Relaxed structures: Fm-3m Ir(111) on P-3m1 SrMg2Sb2(0001)

3 cells of Ir(111) on 1 of SrMg2Sb2(0001), with [11-2] along [11-20]; the film is strained by +0.4% and +0.4% in the plane and −0.1% along its normal. The learned potential PET-MAD placed the film on the substrate, for up to three pairs of terminations. DFT then relaxed up to 6 Å on each side of the interface, with the rest of the substrate held and the rest of the film rigid, and the same atoms of each slab alone.

The interface (18 Ir, 6 Mg, 6 Sb and 3 Sr atoms), relaxed in r2SCAN+rVV10:
33
Lattice="4.7136 0 0 -2.3568 4.0821 0 0 0 48" pbc="T T F"
Mg 2.353 1.365 7.1
Sb -0.002 2.724 7.655
Sr 0.002 0.002 9.761
Sb 2.357 1.361 11.752
Mg 0 2.721 12.649
Mg 2.357 1.361 14.652
Sb 0 2.721 15.549
Sr 0 0 17.563
Sb 2.357 1.361 19.576
Mg 0 2.721 20.473
Mg 2.357 1.361 22.477
Sb 0 2.721 23.373
Sr -0.002 0.01 25.362
Sb 2.36 1.376 27.47
Mg 0.005 2.738 27.834
Ir 3.179 0.055 29.944
Ir 0.811 1.3 29.929
Ir 3.087 2.712 29.931
Ir 0.004 2.718 32.097
Ir -2.354 4.078 32.129
Ir 2.358 1.354 32.169
Ir -0.779 1.362 34.324
Ir 1.572 2.725 34.325
Ir -0.781 4.075 34.325
Ir 0.786 1.356 36.546
Ir 3.143 2.716 36.546
Ir 0.786 4.077 36.546
Ir 2.359 1.355 38.742
Ir 0.003 2.715 38.742
Ir 2.359 4.076 38.742
Ir 3.928 1.352 40.898
Ir 1.571 2.713 40.898
Ir -0.785 4.074 40.898

The slab of P-3m1 SrMg2Sb2(0001) alone (6 Mg, 6 Sb and 3 Sr atoms), relaxed in r2SCAN+rVV10:
15
Lattice="4.7136 0 0 -2.3568 4.0821 0 0 0 34.56" pbc="T T F"
Mg 2.353 1.365 6.815
Sb -0.002 2.724 7.37
Sr 0.002 0.002 9.477
Sb 2.357 1.361 11.467
Mg 0 2.721 12.364
Mg 2.357 1.361 14.368
Sb 0 2.721 15.264
Sr 0 0 17.278
Sb 2.357 1.361 19.292
Mg 0 2.721 20.188
Mg 2.357 1.361 22.192
Sb 0 2.721 23.088
Sr 2.357 4.08 25.078
Sb 2.354 1.356 27.189
Mg -0.005 2.718 27.745

The strained slab of Fm-3m Ir(111) alone (18 Ir atoms), relaxed in r2SCAN+rVV10:
18
Lattice="4.7136 0 0 -2.3568 4.0821 0 0 0 24" pbc="T T F"
Ir 3.144 0.003 6.536
Ir 0.787 1.363 6.536
Ir -1.57 2.724 6.536
Ir 0.004 0.008 8.698
Ir 2.361 1.369 8.698
Ir 0.004 2.729 8.698
Ir 1.579 0.015 10.892
Ir -0.778 1.376 10.892
Ir 1.579 2.736 10.892
Ir 3.144 0.007 13.117
Ir 0.787 1.368 13.117
Ir -1.57 2.729 13.117
Ir 0.004 0.006 15.314
Ir 2.36 1.367 15.314
Ir 0.004 2.727 15.314
Ir 1.572 0.004 17.47
Ir -0.784 1.364 17.47
Ir 1.572 2.725 17.47
